Relaxed structures: amorphous P0.8In0.2O2.3 on GaN

The learned potential PET-MAD made the insulator by melting and quenching. DFT then relaxed each cell, the stacks only partly.

A periodic stack with two interfaces, and hydrogen caps where the channel is cut (Ga120H18In7N120O92P29), relaxed in r2SCAN:
386
Lattice="9.5674 5.5237 0 -9.5674 5.5237 0 0 0 50.0723" pbc="T T T"
Ga -3.165 5.432 0.029
Ga -0.001 5.54 0.015
Ga 1.592 2.74 0.053
Ga -6.326 5.535 0.06
Ga 1.632 8.3 0.081
Ga 4.773 8.282 0.051
Ga -9.552 5.517 0.186
N 4.784 4.614 0.498
N -3.196 7.341 0.495
N -3.153 1.845 0.578
N 1.617 4.614 0.565
N 0.002 7.385 0.626
N 0.005 1.842 0.703
N 3.191 1.86 0.665
N -7.925 4.626 0.673
N -4.768 4.585 0.702
N -1.552 4.583 0.683
N 3.199 7.353 0.74
N -1.605 10.106 0.723
Ga 4.78 4.607 2.534
Ga -3.192 7.363 2.544
Ga -3.181 1.843 2.567
Ga -0.003 1.849 2.628
Ga 3.19 1.845 2.604
Ga -7.959 4.604 2.621
Ga -4.783 4.597 2.622
Ga -1.588 4.596 2.61
Ga 1.602 4.611 2.563
Ga 7.964 4.597 2.631
Ga -0.002 7.37 2.59
Ga 3.192 7.359 2.63
N 0 0 3.237
N -4.784 2.762 3.237
N -1.595 2.762 3.237
N 1.595 2.762 3.237
N 4.784 2.762 3.237
N -6.378 5.524 3.237
N -3.189 5.524 3.237
N 0 5.524 3.237
N 3.189 5.524 3.237
N 6.378 5.524 3.237
N -1.595 8.286 3.237
N 1.595 8.286 3.237
Ga 0 0 5.194
Ga -4.784 2.762 5.194
Ga -1.595 2.762 5.194
Ga 1.595 2.762 5.194
Ga 4.784 2.762 5.194
Ga -6.378 5.524 5.194
Ga -3.189 5.524 5.194
Ga 0 5.524 5.194
Ga 3.189 5.524 5.194
Ga 6.378 5.524 5.194
Ga -1.595 8.286 5.194
Ga 1.595 8.286 5.194
N -3.189 1.841 5.835
N 0 1.841 5.835
N 3.189 1.841 5.835
N -7.973 4.603 5.835
N -4.784 4.603 5.835
N -1.595 4.603 5.835
N 1.595 4.603 5.835
N 4.784 4.603 5.835
N 7.973 4.603 5.835
N -3.189 7.365 5.835
N 0 7.365 5.835
N 3.189 7.365 5.835
Ga -3.189 1.841 7.792
Ga 0 1.841 7.792
Ga 3.189 1.841 7.792
Ga -7.973 4.603 7.792
Ga -4.784 4.603 7.792
Ga -1.595 4.603 7.792
Ga 1.595 4.603 7.792
Ga 4.784 4.603 7.792
Ga 7.973 4.603 7.792
Ga -3.189 7.365 7.792
Ga 0 7.365 7.792
Ga 3.189 7.365 7.792
N 0 0 8.432
N -4.784 2.762 8.432
N -1.595 2.762 8.432
N 1.595 2.762 8.432
N 4.784 2.762 8.432
N -6.378 5.524 8.432
N -3.189 5.524 8.432
N 0 5.524 8.432
N 3.189 5.524 8.432
N 6.378 5.524 8.432
N -1.595 8.286 8.432
N 1.595 8.286 8.432
Ga 0 0 10.389
Ga -4.784 2.762 10.389
Ga -1.595 2.762 10.389
Ga 1.595 2.762 10.389
Ga 4.784 2.762 10.389
Ga -6.378 5.524 10.389
Ga -3.189 5.524 10.389
Ga 0 5.524 10.389
Ga 3.189 5.524 10.389
Ga 6.378 5.524 10.389
Ga -1.595 8.286 10.389
Ga 1.595 8.286 10.389
N -3.189 1.841 11.029
N 0 1.841 11.029
N 3.189 1.841 11.029
N -7.973 4.603 11.029
N -4.784 4.603 11.029
N -1.595 4.603 11.029
N 1.595 4.603 11.029
N 4.784 4.603 11.029
N 7.973 4.603 11.029
N -3.189 7.365 11.029
N 0 7.365 11.029
N 3.189 7.365 11.029
H -3.189 1.841 12.049
H 0 1.841 12.049
H 3.189 1.841 12.049
H -7.973 4.603 12.049
H -1.595 4.603 12.049
H 4.784 4.603 12.049
H -3.189 7.365 12.049
H 0 7.365 12.049
H 3.189 7.365 12.049
H -3.189 1.841 16.009
H 0 1.841 16.009
H 3.189 1.841 16.009
H -7.973 4.603 16.009
H -1.595 4.603 16.009
H 4.784 4.603 16.009
H -3.189 7.365 16.009
H 0 7.365 16.009
H 3.189 7.365 16.009
N -3.189 1.841 17.029
N 0 1.841 17.029
N 3.189 1.841 17.029
N -7.973 4.603 17.029
N -4.784 4.603 17.029
N -1.595 4.603 17.029
N 1.595 4.603 17.029
N 4.784 4.603 17.029
N 7.973 4.603 17.029
N -3.189 7.365 17.029
N 0 7.365 17.029
N 3.189 7.365 17.029
Ga 0 0 17.669
Ga -4.784 2.762 17.669
Ga -1.595 2.762 17.669
Ga 1.595 2.762 17.669
Ga 4.784 2.762 17.669
Ga -6.378 5.524 17.669
Ga -3.189 5.524 17.669
Ga 0 5.524 17.669
Ga 3.189 5.524 17.669
Ga 6.378 5.524 17.669
Ga -1.595 8.286 17.669
Ga 1.595 8.286 17.669
N 0 0 19.626
N -4.784 2.762 19.626
N -1.595 2.762 19.626
N 1.595 2.762 19.626
N 4.784 2.762 19.626
N -6.378 5.524 19.626
N -3.189 5.524 19.626
N 0 5.524 19.626
N 3.189 5.524 19.626
N 6.378 5.524 19.626
N -1.595 8.286 19.626
N 1.595 8.286 19.626
Ga -3.189 1.841 20.266
Ga 0 1.841 20.266
Ga 3.189 1.841 20.266
Ga -7.973 4.603 20.266
Ga -4.784 4.603 20.266
Ga -1.595 4.603 20.266
Ga 1.595 4.603 20.266
Ga 4.784 4.603 20.266
Ga 7.973 4.603 20.266
Ga -3.189 7.365 20.266
Ga 0 7.365 20.266
Ga 3.189 7.365 20.266
N -3.189 1.841 22.223
N 0 1.841 22.223
N 3.189 1.841 22.223
N -7.973 4.603 22.223
N -4.784 4.603 22.223
N -1.595 4.603 22.223
N 1.595 4.603 22.223
N 4.784 4.603 22.223
N 7.973 4.603 22.223
N -3.189 7.365 22.223
N 0 7.365 22.223
N 3.189 7.365 22.223
Ga 0 0 22.863
Ga -4.784 2.762 22.863
Ga -1.595 2.762 22.863
Ga 1.595 2.762 22.863
Ga 4.784 2.762 22.863
Ga -6.378 5.524 22.863
Ga -3.189 5.524 22.863
Ga 0 5.524 22.863
Ga 3.189 5.524 22.863
Ga 6.378 5.524 22.863
Ga -1.595 8.286 22.863
Ga 1.595 8.286 22.863
N 0 0 24.82
N -4.784 2.762 24.82
N -1.595 2.762 24.82
N 1.595 2.762 24.82
N 4.784 2.762 24.82
N -6.378 5.524 24.82
N -3.189 5.524 24.82
N 0 5.524 24.82
N 3.189 5.524 24.82
N 6.378 5.524 24.82
N -1.595 8.286 24.82
N 1.595 8.286 24.82
Ga -4.801 4.598 25.421
Ga 4.78 4.603 25.442
Ga 0.004 1.834 25.452
Ga 3.191 1.844 25.487
Ga -7.973 4.603 25.45
Ga -1.605 4.61 25.459
Ga 1.605 4.605 25.474
Ga -3.193 7.381 25.457
Ga 0.005 7.371 25.508
Ga 3.194 7.376 25.525
Ga 6.372 7.363 25.47
Ga -1.594 10.113 25.504
N -4.858 4.597 27.313
N 4.776 4.618 27.336
N 1.576 10.132 27.345
N -0.009 1.827 27.377
N -1.665 4.642 27.41
N 1.617 4.617 27.421
N -3.214 7.409 27.392
N 6.372 7.352 27.429
N 3.185 1.862 27.457
N 0.016 7.358 27.512
N 3.212 7.409 27.538
N -1.6 10.063 27.497
Ga -3.31 5.569 27.943
Ga -1.613 2.765 27.976
Ga -6.402 5.532 28.045
Ga -0.012 5.493 28.035
Ga 6.362 5.501 28.027
Ga 0.002 11.037 28.044
Ga -4.72 2.84 28.111
Ga 1.581 2.755 28.051
Ga 4.771 2.802 28.07
Ga 3.226 5.532 28.077
Ga 1.602 8.355 28.134
Ga -1.623 8.193 28.158
O -4.251 5.88 29.555
O -1.293 2.815 29.778
O -4.022 3.41 29.788
O -0.017 5.025 29.827
O 6.159 5.345 29.85
O -6.888 5.504 29.821
O 1.233 2.857 29.88
O 4.777 3.226 29.868
O 3.637 5.477 29.888
O -1.795 7.396 29.937
O 0.161 10.831 29.869
O 1.582 8.762 29.957
P -0.068 3.559 30.307
P -8.076 4.728 30.45
P 4.865 4.68 30.409
P -4.064 4.736 30.597
O -2.483 5.135 30.997
P -1.966 6.619 31.234
O -0.28 3.544 31.836
O -4.855 4.709 31.823
O 4.939 4.652 31.912
O -8.056 4.852 31.944
O -3.208 7.292 31.988
O -0.782 6.612 32.13
O 1.885 4.691 32.275
O 1.377 2.18 32.903
P 0.995 3.623 32.883
O 6.656 7.003 33.036
O -5.541 7.166 32.97
O 2.93 7.018 33.277
P -4.101 7.282 33.3
In -7.224 6.018 33.53
In 0.849 6.272 33.503
In 5.907 4.971 33.678
O -2.517 3.884 33.892
P -3.139 2.459 34.127
O -3.778 5.961 34.129
O -3.666 8.46 34.114
O 0.43 4.232 34.16
O -4.662 2.758 34.338
P 3.745 7.138 34.522
O -7.154 4.323 34.624
O 0.658 8.002 34.556
P -2.616 5.184 34.839
O 4.507 5.892 34.931
O 7.507 5.117 34.978
O -1.392 5.931 35.026
P 1.643 8.788 35.446
O 2.096 1.651 35.5
O -2.517 2.03 35.489
O 2.903 7.675 35.703
O -0.248 0.999 35.78
P 7.773 6.158 36.038
O -3.372 4.587 36.077
P 0.973 1.735 36.47
O 1.153 9.199 36.756
O 0.574 3.005 37.132
O 7.396 6.005 37.427
P -3.408 4.465 37.674
O -8.228 6.226 37.692
O -4.169 5.886 37.945
O -4.366 3.38 38.024
O -2.041 4.511 38.216
O 0.448 6.026 38.281
O 2.927 6.826 38.515
O -6.34 5.004 38.943
O -6.143 7.244 38.889
In -0.082 4.002 38.985
P 1.759 5.981 39.032
P -7.391 6.201 38.959
P -5.082 6.055 39.214
O 2.069 4.52 39.324
O -0.958 2.1 39.456
In 4.289 7.761 39.726
O 7.226 5.515 40.13
O -8.183 6.278 40.185
P -2.056 1.561 40.301
O -3.332 2.342 40.328
O -4.418 6.029 40.492
O 1.404 6.699 40.495
O -0.203 4.283 41.09
O -6.034 3.588 41.158
O 3.743 6.318 41.313
P 7.653 5.111 41.669
P 2.307 6.388 41.739
O -0.501 10.103 41.682
O -1.568 1.288 41.829
In 0.736 0.706 42.223
O 1.306 2.669 42.349
P 0.494 3.998 42.415
O 6.584 4.582 42.49
O 1.781 5.165 42.486
P 2.951 9.062 42.542
O 2.084 7.679 42.663
O -7.51 4.721 42.898
O -5.587 3.48 43.681
O -0.266 4.199 43.652
O -0.185 0.397 44.19
In -6.189 4.322 45.435
P 0.16 0.107 45.583
O -8.182 4.87 45.959
O 0.393 6.441 45.996
O -4.148 4.292 46.137
O -5.992 6.603 46.06
O 0.155 1.545 46.324
O 8.443 4.888 46.266
O -1.833 5.209 46.33
O 3.151 7.883 46.258
O 0.297 3.95 46.589
P -0.294 5.447 46.777
P -3.228 5.062 47.003
O -3.751 6.551 47.204
P 0.169 2.633 47.407
P -5.349 6.8 47.39
P 3.132 7.578 47.723
P -1.374 10.208 47.803
O 4.262 2.628 48.127
O -1.123 2.625 48.21
O 6.893 5.398 48.207
O 3.005 6.073 48.157
O -1.466 8.724 48.19
O 1.408 2.49 48.28
O -0.386 5.632 48.303
O -5.858 5.693 48.349
O 4.471 8.09 48.342
O -3.064 4.568 48.443
O 1.937 8.35 48.364
O -0.141 10.869 48.437
Ga -1.55 2.769 50.047
Ga 4.737 2.757 49.962
Ga 6.428 5.524 50.034
Ga 3.181 5.601 49.964
Ga -1.573 8.304 50.037

A periodic stack with two interfaces, and hydrogen caps where the channel is cut (Ga120H18In7N120O92P29), relaxed in r2SCAN:
386
Lattice="9.5674 5.5237 0 -9.5674 5.5237 0 0 0 49.1185" pbc="T T T"
Ga 1.594 2.812 -0.001
Ga -6.364 5.494 0.036
Ga 3.261 5.523 0.032
Ga -4.754 8.231 0.044
Ga -1.591 8.26 0.016
Ga -4.768 2.76 0.057
Ga -3.172 5.491 0.123
Ga 6.391 5.467 0.054
N 3.174 1.836 0.609
N -0.001 1.851 0.591
N -1.571 4.532 0.61
N 0.009 7.336 0.587
N 3.198 7.373 0.636
N -1.512 10.128 0.561
N 1.61 10.084 0.649
N 4.798 4.531 0.695
N -4.778 4.603 0.69
N 1.642 4.645 0.667
N -3.164 7.348 0.734
N 6.345 7.297 0.711
Ga -0.003 1.842 2.563
Ga 3.186 1.844 2.578
Ga -4.787 4.604 2.619
Ga -1.585 4.589 2.579
Ga 1.603 4.613 2.595
Ga 4.781 4.593 2.615
Ga -3.188 7.369 2.636
Ga 0.004 7.36 2.562
Ga 3.187 7.369 2.585
Ga 6.373 7.358 2.621
Ga -1.576 10.129 2.559
Ga 1.592 10.118 2.584
N 0 0 3.237
N -4.784 2.762 3.237
N -1.595 2.762 3.237
N 1.595 2.762 3.237
N 4.784 2.762 3.237
N -6.378 5.524 3.237
N -3.189 5.524 3.237
N 0 5.524 3.237
N 3.189 5.524 3.237
N 6.378 5.524 3.237
N -1.595 8.286 3.237
N 1.595 8.286 3.237
Ga 0 0 5.194
Ga -4.784 2.762 5.194
Ga -1.595 2.762 5.194
Ga 1.595 2.762 5.194
Ga 4.784 2.762 5.194
Ga -6.378 5.524 5.194
Ga -3.189 5.524 5.194
Ga 0 5.524 5.194
Ga 3.189 5.524 5.194
Ga 6.378 5.524 5.194
Ga -1.595 8.286 5.194
Ga 1.595 8.286 5.194
N -3.189 1.841 5.835
N 0 1.841 5.835
N 3.189 1.841 5.835
N -7.973 4.603 5.835
N -4.784 4.603 5.835
N -1.595 4.603 5.835
N 1.595 4.603 5.835
N 4.784 4.603 5.835
N 7.973 4.603 5.835
N -3.189 7.365 5.835
N 0 7.365 5.835
N 3.189 7.365 5.835
Ga -3.189 1.841 7.792
Ga 0 1.841 7.792
Ga 3.189 1.841 7.792
Ga -7.973 4.603 7.792
Ga -4.784 4.603 7.792
Ga -1.595 4.603 7.792
Ga 1.595 4.603 7.792
Ga 4.784 4.603 7.792
Ga 7.973 4.603 7.792
Ga -3.189 7.365 7.792
Ga 0 7.365 7.792
Ga 3.189 7.365 7.792
N 0 0 8.432
N -4.784 2.762 8.432
N -1.595 2.762 8.432
N 1.595 2.762 8.432
N 4.784 2.762 8.432
N -6.378 5.524 8.432
N -3.189 5.524 8.432
N 0 5.524 8.432
N 3.189 5.524 8.432
N 6.378 5.524 8.432
N -1.595 8.286 8.432
N 1.595 8.286 8.432
Ga 0 0 10.389
Ga -4.784 2.762 10.389
Ga -1.595 2.762 10.389
Ga 1.595 2.762 10.389
Ga 4.784 2.762 10.389
Ga -6.378 5.524 10.389
Ga -3.189 5.524 10.389
Ga 0 5.524 10.389
Ga 3.189 5.524 10.389
Ga 6.378 5.524 10.389
Ga -1.595 8.286 10.389
Ga 1.595 8.286 10.389
N -3.189 1.841 11.029
N 0 1.841 11.029
N 3.189 1.841 11.029
N -7.973 4.603 11.029
N -4.784 4.603 11.029
N -1.595 4.603 11.029
N 1.595 4.603 11.029
N 4.784 4.603 11.029
N 7.973 4.603 11.029
N -3.189 7.365 11.029
N 0 7.365 11.029
N 3.189 7.365 11.029
H -3.189 1.841 12.049
H 0 1.841 12.049
H 3.189 1.841 12.049
H -7.973 4.603 12.049
H -1.595 4.603 12.049
H 4.784 4.603 12.049
H -3.189 7.365 12.049
H 0 7.365 12.049
H 3.189 7.365 12.049
H -3.189 1.841 16.009
H 0 1.841 16.009
H 3.189 1.841 16.009
H -7.973 4.603 16.009
H -1.595 4.603 16.009
H 4.784 4.603 16.009
H -3.189 7.365 16.009
H 0 7.365 16.009
H 3.189 7.365 16.009
N -3.189 1.841 17.029
N 0 1.841 17.029
N 3.189 1.841 17.029
N -7.973 4.603 17.029
N -4.784 4.603 17.029
N -1.595 4.603 17.029
N 1.595 4.603 17.029
N 4.784 4.603 17.029
N 7.973 4.603 17.029
N -3.189 7.365 17.029
N 0 7.365 17.029
N 3.189 7.365 17.029
Ga 0 0 17.669
Ga -4.784 2.762 17.669
Ga -1.595 2.762 17.669
Ga 1.595 2.762 17.669
Ga 4.784 2.762 17.669
Ga -6.378 5.524 17.669
Ga -3.189 5.524 17.669
Ga 0 5.524 17.669
Ga 3.189 5.524 17.669
Ga 6.378 5.524 17.669
Ga -1.595 8.286 17.669
Ga 1.595 8.286 17.669
N 0 0 19.626
N -4.784 2.762 19.626
N -1.595 2.762 19.626
N 1.595 2.762 19.626
N 4.784 2.762 19.626
N -6.378 5.524 19.626
N -3.189 5.524 19.626
N 0 5.524 19.626
N 3.189 5.524 19.626
N 6.378 5.524 19.626
N -1.595 8.286 19.626
N 1.595 8.286 19.626
Ga -3.189 1.841 20.266
Ga 0 1.841 20.266
Ga 3.189 1.841 20.266
Ga -7.973 4.603 20.266
Ga -4.784 4.603 20.266
Ga -1.595 4.603 20.266
Ga 1.595 4.603 20.266
Ga 4.784 4.603 20.266
Ga 7.973 4.603 20.266
Ga -3.189 7.365 20.266
Ga 0 7.365 20.266
Ga 3.189 7.365 20.266
N -3.189 1.841 22.223
N 0 1.841 22.223
N 3.189 1.841 22.223
N -7.973 4.603 22.223
N -4.784 4.603 22.223
N -1.595 4.603 22.223
N 1.595 4.603 22.223
N 4.784 4.603 22.223
N 7.973 4.603 22.223
N -3.189 7.365 22.223
N 0 7.365 22.223
N 3.189 7.365 22.223
Ga 0 0 22.863
Ga -4.784 2.762 22.863
Ga -1.595 2.762 22.863
Ga 1.595 2.762 22.863
Ga 4.784 2.762 22.863
Ga -6.378 5.524 22.863
Ga -3.189 5.524 22.863
Ga 0 5.524 22.863
Ga 3.189 5.524 22.863
Ga 6.378 5.524 22.863
Ga -1.595 8.286 22.863
Ga 1.595 8.286 22.863
N 0 0 24.82
N -4.784 2.762 24.82
N -1.595 2.762 24.82
N 1.595 2.762 24.82
N 4.784 2.762 24.82
N -6.378 5.524 24.82
N -3.189 5.524 24.82
N 0 5.524 24.82
N 3.189 5.524 24.82
N 6.378 5.524 24.82
N -1.595 8.286 24.82
N 1.595 8.286 24.82
Ga -3.187 1.845 25.448
Ga -1.596 4.608 25.448
Ga 4.782 4.616 25.449
Ga -3.197 7.356 25.431
Ga 3.186 7.366 25.423
Ga 0.001 1.831 25.48
Ga 3.18 1.855 25.482
Ga -7.967 4.617 25.529
Ga -4.787 4.609 25.454
Ga 1.598 4.605 25.472
Ga 7.969 4.606 25.456
Ga 0.012 7.361 25.474
N 3.179 7.394 27.323
N -0.012 1.798 27.433
N -3.187 1.862 27.39
N -4.794 4.621 27.392
N -1.593 4.624 27.371
N 1.603 4.627 27.421
N 4.772 4.66 27.383
N -3.221 7.336 27.35
N -1.623 10.103 27.398
N 3.159 1.923 27.454
N 0.035 7.377 27.459
N -7.944 4.668 27.588
Ga -4.787 2.778 27.944
Ga -1.614 8.247 27.941
Ga -1.605 2.777 28.002
Ga 4.804 2.805 27.994
Ga -3.18 5.508 28.027
Ga 6.365 5.545 28.045
Ga 3.189 5.573 28.007
Ga 1.54 2.795 28.101
Ga -0.006 5.522 28.063
Ga 9.497 5.497 28.147
Ga -6.273 5.629 28.146
Ga 1.638 8.303 28.084
O 5.463 3.419 29.639
O -1.813 7.845 29.742
O -1.354 2.939 29.809
O 6.673 5.936 29.842
O 3.349 5.956 29.84
O -5.504 6.326 29.758
O 4.562 8.191 29.777
O 1.164 2.96 29.92
O -0.063 5.151 29.864
O -3.251 5.301 29.862
O 2.042 8.114 29.904
O -0.527 10.65 29.961
P 3.352 7.42 30.319
P -0.128 3.698 30.404
P -3.005 8.37 30.526
P 7.767 5.421 30.784
P -4.39 5.845 30.762
O -3.658 7.259 31.384
O -2.45 9.551 31.398
O -0.312 3.704 31.897
O -4.827 5.085 31.914
O 3.434 7.447 31.867
O 8.03 6.23 31.999
O 0.033 8.339 32.119
O -3.744 2.503 32.508
In -1.708 2.586 32.992
P 4.551 7.463 33.065
P 0.462 8.547 33.478
O 4.502 6.236 33.834
O 1.459 9.774 33.832
O 3.843 8.71 33.923
O -0.137 2.025 34.211
O 1.548 7.549 34.171
O -2.324 3.977 34.504
O -0.75 8.636 34.527
P 2.488 8.795 34.635
O -1.499 6.31 34.803
O 0.057 4.351 35.225
P 0.612 2.785 35.29
O 2.059 2.77 35.374
P -1.449 4.784 35.413
P -1.117 7.574 35.659
O 2.558 9.097 36.066
O -2.369 8.159 36.352
O 0.045 7.248 36.502
O -0.138 2.294 36.616
O -1.82 4.918 36.846
O 2.849 6.72 37.469
O 0.158 9.848 37.579
In 1.432 8.241 37.791
P -2.682 8.322 38.022
P 0.083 2.102 38.172
O -4.155 8.187 38.163
O 7.325 4.294 38.257
O -0.937 0.894 38.374
O 1.502 1.703 38.476
O 2.973 4.386 38.506
P 2.468 5.788 38.622
O -1.745 7.35 38.649
P -0.748 10.384 38.687
O 0.957 5.981 38.845
O -0.464 3.281 38.888
In -1.224 5.253 38.899
In 3.435 2.383 39.085
O -3.312 4.801 39.258
O -5.652 5.805 39.274
O -5.18 3.305 39.844
O 1.93 8.64 39.767
P -4.657 4.837 39.884
O 3.256 6.495 39.91
O -0.448 10.144 40.083
P 3.126 8.002 40.426
O -1.109 5.342 40.931
O 3.346 3.139 41.003
O -2.542 8.631 41.143
O 1.147 4.303 41.255
O -4.66 5.192 41.417
P 0.029 5.295 41.905
O 3.218 7.996 41.918
P 2.429 3.764 42.037
O -1.055 1.65 42.087
O 0.703 6.643 42.084
P -2.201 9.415 42.309
O 6.666 5.32 42.508
O -3.033 3.724 42.652
O -0.795 10.092 42.716
P -4.033 4.819 42.848
O 3.08 4.95 42.789
P 8.091 6.039 42.949
O -3.076 6.212 43.024
O 1.958 2.76 43.078
O -0.339 4.722 43.257
In 2.239 6.82 43.455
O -2.466 8.562 43.656
O -4.894 7.814 43.769
In -1.409 3.104 43.945
O -5.061 4.86 43.876
P -3.488 7.401 43.903
O -1.506 0.936 44.394
In 3.054 3.133 44.817
O 0.675 7.735 44.859
O 3.084 7.786 45.151
O -2.97 3.42 45.375
O 4.67 4.442 45.448
O 1.832 4.765 45.413
O -3.097 6.984 45.358
O 2.233 1.304 45.515
O 1.737 9.933 45.485
O -0.219 3.328 45.712
P 1.764 8.335 45.71
O 5.592 6.727 45.84
P 0.804 4.183 46.394
P -7.614 5.669 46.409
P -3.343 2.525 46.494
P 5.013 5.42 46.522
P -3.147 7.159 46.903
O 1.603 8.161 47.234
O 1.687 3.278 47.347
O 0.159 5.296 47.261
O -6.419 5.358 47.335
O -8.899 5.815 47.269
O -4.474 7.821 47.321
O -1.924 7.98 47.313
O -2.133 2.114 47.375
O -4.449 3.087 47.398
O 6.178 4.953 47.415
O -3.07 5.726 47.414
O 3.808 5.813 47.398
Ga -9.462 5.544 49.03
Ga -1.656 2.674 49.094
Ga 0.028 5.486 49.082
Ga 1.614 8.261 49.066
